Relaxed surfaces of Ni2Si (Pnma)

Miller indices refer to the conventional cell with roughly a = 5.0 Å, b = 3.7 Å, c = 7.1 Å. A slab's termination, or an adsorbate's site, needn't be the most stable one. Unless it was free, the lattice is the bulk crystal's, which may come from another functional.

A (210) slab with H added as an adsorbate (HNi40Si20), relaxed in r2SCAN with the first 30 atoms held:
61
Lattice="7.0058 0 0 0 8.8912 0 0 0 22.8892" pbc="T T F"
Si 2.63 4.34 5.704
Si 0.873 8.786 5.704
Ni 2.136 2.07 5.888
Ni 1.367 6.516 5.888
Ni 0.414 4.073 6.005
Ni 3.089 8.519 6.005
Si 4.368 1.475 6.344
Ni 6.627 1.673 6.316
Si 6.141 5.92 6.344
Ni 3.882 6.119 6.316
Ni 4.846 3.782 6.37
Ni 5.663 8.227 6.37
Si 0.835 2.872 7.809
Si 2.667 7.317 7.809
Ni 1.463 0.639 7.869
Ni 2.04 5.084 7.869
Ni 3.111 2.733 8.017
Ni 0.392 7.179 8.017
Ni 3.947 0.301 8.337
Ni 6.561 4.747 8.337
Si 6.228 0.215 8.423
Si 4.281 4.661 8.423
Ni 5.567 2.447 8.462
Ni 4.941 6.892 8.462
Si 2.714 1.5 9.878
Ni 1.441 3.704 9.879
Si 0.789 5.946 9.878
Ni 2.062 8.15 9.879
Ni 0.433 1.379 10.036
Ni 3.07 5.824 10.036
Ni 6.57 7.848 10.348
Ni 3.933 3.407 10.375
Ni 4.947 1.071 10.508
Si 6.216 3.285 10.502
Ni 5.559 5.524 10.512
Si 4.295 7.72 10.517
Si 0.785 0.127 11.943
Ni 2.049 2.332 11.927
Ni 1.42 6.795 11.927
Ni 3.073 0.044 12.038
Ni 0.437 4.487 12.044
Si 2.713 4.568 11.992
Ni 6.601 2.045 12.36
Ni 3.874 6.49 12.384
Ni 4.981 4.163 12.538
Ni 5.566 8.575 12.534
Si 4.332 1.925 12.566
Si 6.161 6.354 12.598
Ni 1.313 0.969 14.006
Si 0.841 3.28 14.028
Si 2.638 7.795 14.024
Ni 3.097 3.12 14.058
Ni 2.123 5.485 14.073
Ni 0.378 7.509 14.165
Ni 3.919 0.731 14.376
Ni 6.568 5.123 14.421
Ni 5.616 2.712 14.492
Ni 4.835 7.153 14.508
Si 6.122 0.44 14.699
Si 4.339 4.879 14.701
H 0.736 6.105 15.038

A (210) slab with H added as an adsorbate (HNi40Si20), relaxed in r2SCAN with the first 30 atoms held:
61
Lattice="7.0058 0 0 0 8.8912 0 0 0 22.8892" pbc="T T F"
Si 2.63 4.34 5.704
Si 0.873 8.786 5.704
Ni 2.136 2.07 5.888
Ni 1.367 6.516 5.888
Ni 0.414 4.073 6.005
Ni 3.089 8.519 6.005
Si 4.368 1.475 6.344
Ni 6.627 1.673 6.316
Si 6.141 5.92 6.344
Ni 3.882 6.119 6.316
Ni 4.846 3.782 6.37
Ni 5.663 8.227 6.37
Si 0.835 2.872 7.809
Si 2.667 7.317 7.809
Ni 1.463 0.639 7.869
Ni 2.04 5.084 7.869
Ni 3.111 2.733 8.017
Ni 0.392 7.179 8.017
Ni 3.947 0.301 8.337
Ni 6.561 4.747 8.337
Si 6.228 0.215 8.423
Si 4.281 4.661 8.423
Ni 5.567 2.447 8.462
Ni 4.941 6.892 8.462
Si 2.714 1.5 9.878
Ni 1.441 3.704 9.879
Si 0.789 5.946 9.878
Ni 2.062 8.15 9.879
Ni 0.433 1.379 10.036
Ni 3.07 5.824 10.036
Ni 3.938 3.402 10.359
Ni 6.573 7.843 10.356
Ni 4.946 1.072 10.514
Si 6.22 3.275 10.516
Ni 5.558 5.512 10.494
Si 4.292 7.718 10.521
Ni 2.055 2.334 11.915
Ni 1.45 6.794 11.934
Si 0.785 0.124 11.952
Si 2.726 4.564 11.963
Ni 3.069 0.032 12.054
Ni 0.445 4.483 12.062
Ni 6.615 2.041 12.395
Ni 3.909 6.484 12.409
Ni 4.979 4.149 12.513
Si 6.203 6.375 12.528
Ni 5.549 8.578 12.524
Si 4.329 1.914 12.58
Ni 1.396 0.987 13.989
Ni 2.11 5.436 14
Ni 3.074 3.094 14.061
Si 0.818 3.306 14.069
Ni 0.39 7.562 14.121
Si 2.67 7.748 14.058
Ni 3.957 0.7 14.393
Ni 6.527 5.183 14.402
Ni 5.585 2.778 14.5
Ni 4.926 7.136 14.539
Si 6.19 0.554 14.611
Si 4.293 4.882 14.64
H 6.485 6.637 15.224

A (210) slab with H added as an adsorbate (HNi40Si20), relaxed in r2SCAN with the first 30 atoms held:
61
Lattice="7.0058 0 0 0 8.8912 0 0 0 22.8892" pbc="T T F"
Si 2.63 4.34 5.704
Si 0.873 8.786 5.704
Ni 2.136 2.07 5.888
Ni 1.367 6.516 5.888
Ni 0.414 4.073 6.005
Ni 3.089 8.519 6.005
Si 4.368 1.475 6.344
Ni 6.627 1.673 6.316
Si 6.141 5.92 6.344
Ni 3.882 6.119 6.316
Ni 4.846 3.782 6.37
Ni 5.663 8.227 6.37
Si 0.835 2.872 7.809
Si 2.667 7.317 7.809
Ni 1.463 0.639 7.869
Ni 2.04 5.084 7.869
Ni 3.111 2.733 8.017
Ni 0.392 7.179 8.017
Ni 3.947 0.301 8.337
Ni 6.561 4.747 8.337
Si 6.228 0.215 8.423
Si 4.281 4.661 8.423
Ni 5.567 2.447 8.462
Ni 4.941 6.892 8.462
Si 2.714 1.5 9.878
Ni 1.441 3.704 9.879
Si 0.789 5.946 9.878
Ni 2.062 8.15 9.879
Ni 0.433 1.379 10.036
Ni 3.07 5.824 10.036
Ni 3.936 3.406 10.353
Ni 6.574 7.849 10.357
Ni 4.952 1.085 10.51
Si 6.213 3.27 10.537
Ni 5.57 5.517 10.508
Si 4.292 7.744 10.486
Ni 2.061 2.334 11.912
Ni 1.451 6.768 11.937
Ni 3.067 0.048 12.039
Si 0.782 0.114 11.969
Si 2.73 4.573 11.965
Ni 0.45 4.472 12.061
Ni 3.912 6.52 12.327
Ni 6.62 2.044 12.42
Ni 4.954 4.171 12.529
Ni 5.538 8.581 12.521
Si 4.349 1.927 12.57
Si 6.177 6.349 12.594
Ni 1.395 0.994 14.009
Si 0.897 3.31 14.045
Ni 2.259 5.442 14.039
Si 2.665 7.749 14.029
Ni 3.13 3.094 14.056
Ni 0.404 7.566 14.07
Ni 3.955 0.692 14.366
Ni 6.653 5.169 14.387
Ni 4.876 7.116 14.493
Ni 5.666 2.764 14.556
Si 6.174 0.456 14.659
Si 4.452 4.82 14.767
H 5.096 3.478 15.821

A (210) slab with N added as an adsorbate (NNi40Si20), relaxed in r2SCAN with the first 30 atoms held:
61
Lattice="7.0058 0 0 0 8.8912 0 0 0 22.8892" pbc="T T F"
Si 2.63 4.34 5.704
Si 0.873 8.786 5.704
Ni 2.136 2.07 5.888
Ni 1.367 6.516 5.888
Ni 0.414 4.073 6.005
Ni 3.089 8.519 6.005
Si 4.368 1.475 6.344
Ni 6.627 1.673 6.316
Si 6.141 5.92 6.344
Ni 3.882 6.119 6.316
Ni 4.846 3.782 6.37
Ni 5.663 8.227 6.37
Si 0.835 2.872 7.809
Si 2.667 7.317 7.809
Ni 1.463 0.639 7.869
Ni 2.04 5.084 7.869
Ni 3.111 2.733 8.017
Ni 0.392 7.179 8.017
Ni 3.947 0.301 8.337
Ni 6.561 4.747 8.337
Si 6.228 0.215 8.423
Si 4.281 4.661 8.423
Ni 5.567 2.447 8.462
Ni 4.941 6.892 8.462
Si 2.714 1.5 9.878
Ni 1.441 3.704 9.879
Si 0.789 5.946 9.878
Ni 2.062 8.15 9.879
Ni 0.433 1.379 10.036
Ni 3.07 5.824 10.036
Ni 3.934 3.4 10.347
Ni 6.574 7.846 10.358
Ni 4.945 1.07 10.517
Si 6.222 3.286 10.516
Ni 5.565 5.524 10.505
Si 4.295 7.723 10.527
Ni 2.039 2.334 11.9
Ni 1.437 6.753 11.916
Si 0.777 0.114 11.962
Si 2.716 4.571 11.959
Ni 3.058 0.024 12.062
Ni 0.45 4.432 12.11
Ni 6.596 2.056 12.373
Ni 3.9 6.489 12.399
Ni 4.959 4.154 12.483
Si 4.301 1.919 12.564
Si 6.184 6.347 12.576
Ni 5.562 8.598 12.554
Ni 1.556 0.945 13.965
Ni 3.087 3.175 14.001
Ni 2.104 5.462 14.025
Ni 0.426 7.558 14.053
Si 2.707 7.72 14.062
Si 0.851 3.275 14.215
Ni 4.02 0.689 14.381
Ni 6.593 5.158 14.392
Ni 5.498 2.806 14.486
Ni 4.941 7.17 14.517
Si 4.348 4.951 14.621
Si 6.19 0.405 14.769
N 0.13 1.857 15.048

A (210) slab with N added as an adsorbate (NNi40Si20), relaxed in r2SCAN with the first 30 atoms held:
61
Lattice="7.0058 0 0 0 8.8912 0 0 0 22.8892" pbc="T T F"
Si 2.63 4.34 5.704
Si 0.873 8.786 5.704
Ni 2.136 2.07 5.888
Ni 1.367 6.516 5.888
Ni 0.414 4.073 6.005
Ni 3.089 8.519 6.005
Si 4.368 1.475 6.344
Ni 6.627 1.673 6.316
Si 6.141 5.92 6.344
Ni 3.882 6.119 6.316
Ni 4.846 3.782 6.37
Ni 5.663 8.227 6.37
Si 0.835 2.872 7.809
Si 2.667 7.317 7.809
Ni 1.463 0.639 7.869
Ni 2.04 5.084 7.869
Ni 3.111 2.733 8.017
Ni 0.392 7.179 8.017
Ni 3.947 0.301 8.337
Ni 6.561 4.747 8.337
Si 6.228 0.215 8.423
Si 4.281 4.661 8.423
Ni 5.567 2.447 8.462
Ni 4.941 6.892 8.462
Si 2.714 1.5 9.878
Ni 1.441 3.704 9.879
Si 0.789 5.946 9.878
Ni 2.062 8.15 9.879
Ni 0.433 1.379 10.036
Ni 3.07 5.824 10.036
Ni 3.938 3.398 10.348
Ni 6.569 7.843 10.358
Ni 4.953 1.066 10.523
Si 6.218 3.256 10.549
Ni 5.569 5.512 10.514
Si 4.298 7.717 10.526
Si 0.774 0.12 11.932
Ni 2.021 2.325 11.892
Ni 1.443 6.773 11.914
Si 2.717 4.555 11.955
Ni 3.07 0.019 12.067
Ni 0.44 4.459 12.08
Ni 3.898 6.472 12.381
Ni 6.583 2.035 12.467
Ni 4.964 4.131 12.516
Si 4.278 1.913 12.563
Si 6.183 6.357 12.584
Ni 5.569 8.608 12.583
Ni 1.476 0.955 13.929
Ni 3.037 3.163 13.996
Ni 2.096 5.449 14.006
Si 2.715 7.726 14.046
Si 0.791 3.261 14.097
Ni 0.465 7.466 14.096
Ni 3.968 0.721 14.45
Ni 6.554 5.131 14.395
Ni 4.926 7.151 14.496
Ni 5.473 2.834 14.597
Si 4.309 4.94 14.646
Si 6.42 0.369 14.743
N 5.286 1.297 15.602
